Relaxed structures from a DFT study of the Σ9 (771)/(-5-57)[1-10] asymmetric tilt grain boundary in fcc Rh

They can include metastable forms and reference structures, such as a clean host or a free molecule. Learned potentials proposed many of the starting structures, and made any amorphous part.

One form of the boundary (Rh64), relaxed in r2SCAN:
64
Lattice="2.6874 0 0 -1.3437 13.3699 0.0018 0 -6.3951 25.0115" pbc="T T T"
Rh 0.672 4.812 0.195
Rh 0.672 1.02 0.549
Rh -0.672 10.573 0.982
Rh -0.672 6.852 1.351
Rh 2.016 3.06 1.729
Rh 0.672 12.604 2.093
Rh 0.672 8.838 2.548
Rh 0.672 5.082 2.829
Rh 0.672 1.254 3.086
Rh -0.672 10.893 3.601
Rh -0.672 7.107 4.06
Rh 2.016 4.628 5.034
Rh 2.016 2.13 5.055
Rh 0.672 -0.179 5.25
Rh 0.672 10.955 5.784
Rh -0.672 8.703 6.031
Rh 0.672 6.383 6.431
Rh 0.672 3.395 6.995
Rh 2.016 1.021 7.389
Rh 0.672 -1.235 7.774
Rh 0.672 9.818 8.122
Rh -0.672 7.519 8.471
Rh 0.672 5.247 8.853
Rh 2.016 2.964 9.261
Rh 0.672 0.655 9.663
Rh 2.016 -1.654 10.049
Rh -0.672 9.422 10.406
Rh 0.672 7.138 10.777
Rh -0.672 4.842 11.15
Rh 0.672 2.542 11.569
Rh 2.016 0.244 11.944
Rh 0.672 -2.05 12.317
Rh 0.672 9.028 12.695
Rh -0.672 6.734 13.068
Rh 0.672 4.436 13.443
Rh 2.016 2.136 13.862
Rh 0.672 -0.16 14.235
Rh 2.016 -2.444 14.606
Rh -0.672 8.632 14.963
Rh 0.672 6.323 15.349
Rh -0.672 4.014 15.751
Rh 0.672 1.731 16.159
Rh 2.016 -0.541 16.541
Rh 0.672 -2.84 16.891
Rh 0.672 8.214 17.238
Rh -0.672 5.957 17.623
Rh 0.672 3.583 18.018
Rh 0.672 0.595 18.581
Rh 2.016 -1.725 18.982
Rh 0.672 -3.976 19.228
Rh 0.672 7.158 19.762
Rh -0.672 2.35 19.979
Rh -0.672 4.848 19.957
Rh 2.016 -0.129 20.952
Rh 2.016 -3.915 21.411
Rh 0.672 5.724 21.927
Rh 0.672 1.896 22.183
Rh 0.672 -1.86 22.464
Rh 0.672 -5.626 22.919
Rh -0.672 3.919 23.283
Rh 2.016 0.126 23.661
Rh 2.016 -3.595 24.031
Rh 0.672 5.958 24.463
Rh 0.672 2.166 24.817

One form of the boundary (Rh64), relaxed in r2SCAN:
64
Lattice="2.6874 0 0 -1.3437 13.3699 -0.0188 0 3.3665 24.98" pbc="T T T"
Rh 0 11.47 0.199
Rh 0 7.694 0.568
Rh 0 3.919 0.936
Rh 1.344 13.502 1.321
Rh 1.344 9.707 1.722
Rh 1.344 5.952 2.096
Rh 1.344 2.16 2.46
Rh 0 11.733 2.864
Rh 0 7.944 3.273
Rh 0 4.225 3.609
Rh 1.344 13.78 4.006
Rh 1.344 9.966 4.404
Rh 1.344 6.183 4.853
Rh 1.344 2.503 5.035
Rh 0 11.989 5.452
Rh 0 8.222 5.901
Rh 0 4.371 6.351
Rh 1.344 1.306 7.085
Rh 0 10.251 7.621
Rh 1.344 12.519 7.551
Rh 1.344 7.983 8.12
Rh 0 5.74 8.44
Rh 1.344 3.424 8.643
Rh 1.344 14.484 9.324
Rh 0 12.164 9.773
Rh 1.344 9.895 9.993
Rh 0 7.601 10.404
Rh 1.344 5.305 10.687
Rh 0 3.027 11.064
Rh 0 14.079 11.612
Rh 1.344 11.781 12.026
Rh 0 9.498 12.294
Rh 1.344 7.203 12.69
Rh 0 4.92 12.959
Rh 1.344 2.623 13.372
Rh 1.344 13.675 13.921
Rh 0 11.397 14.298
Rh 1.344 9.1 14.581
Rh 0 6.807 14.991
Rh 1.344 4.537 15.212
Rh 0 2.217 15.661
Rh 0 13.277 16.342
Rh 1.344 10.962 16.544
Rh 0 8.718 16.865
Rh 0 4.182 17.433
Rh 1.344 6.45 17.364
Rh 0 15.395 17.9
Rh 1.344 12.331 18.633
Rh 1.344 8.48 19.084
Rh 1.344 4.713 19.533
Rh 0 14.199 19.95
Rh 0 10.518 20.131
Rh 0 6.735 20.581
Rh 0 2.921 20.979
Rh 1.344 12.476 21.376
Rh 1.344 8.757 21.712
Rh 1.344 4.968 22.121
Rh 0 14.541 22.525
Rh 0 10.75 22.888
Rh 0 6.994 23.263
Rh 0 3.199 23.664
Rh 1.344 12.782 24.049
Rh 1.344 9.008 24.417
Rh 1.344 5.231 24.785

One form of the boundary (Rh62), relaxed in r2SCAN:
62
Lattice="2.6874 0 0 -1.3437 13.3699 -0.0126 0 -3.3761 24.2736" pbc="T T T"
Rh 0 0 0
Rh 1.344 9.589 0.418
Rh 1.344 5.808 0.737
Rh 1.344 2.019 1.111
Rh 0 11.593 1.539
Rh 0 7.848 1.925
Rh 0 4.052 2.231
Rh 0 0.25 2.667
Rh 1.344 9.826 3.135
Rh 1.344 6.131 3.42
Rh 1.344 2.295 3.787
Rh 0 11.872 4.222
Rh 0 8.055 4.726
Rh 0 4.371 4.767
Rh 0 0.534 5.255
Rh 1.344 10.159 5.751
Rh 1.344 6.203 6.244
Rh 0 3.614 6.997
Rh 1.344 1.408 7.276
Rh 0 -0.951 7.453
Rh 0 10.167 7.955
Rh 1.344 7.898 8.205
Rh 0 5.62 8.642
Rh 1.344 3.291 9.198
Rh 0 0.974 9.524
Rh 1.344 -1.305 9.811
Rh 1.344 9.771 10.22
Rh 0 7.488 10.521
Rh 1.344 5.19 10.985
Rh 0 2.867 11.469
Rh 1.344 0.577 11.776
Rh 1.344 11.67 12.123
Rh 0 9.394 12.494
Rh 1.344 7.104 12.802
Rh 0 4.781 13.286
Rh 1.344 2.483 13.75
Rh 0 0.2 14.051
Rh 0 11.275 14.459
Rh 1.344 8.996 14.746
Rh 0 6.68 15.072
Rh 1.344 4.351 15.628
Rh 0 2.073 16.065
Rh 1.344 -0.197 16.315
Rh 1.344 10.922 16.817
Rh 0 8.563 16.994
Rh 1.344 6.357 17.274
Rh 0 3.768 18.027
Rh 0 -0.188 18.519
Rh 1.344 9.437 19.015
Rh 1.344 1.916 19.544
Rh 1.344 5.6 19.503
Rh 1.344 -1.901 20.048
Rh 0 7.676 20.484
Rh 0 3.84 20.851
Rh 0 0.145 21.136
Rh 1.344 9.721 21.604
Rh 1.344 5.919 22.039
Rh 1.344 2.123 22.345
Rh 1.344 -1.622 22.731
Rh 0 7.952 23.159
Rh 0 4.163 23.533
Rh 0 0.382 23.852
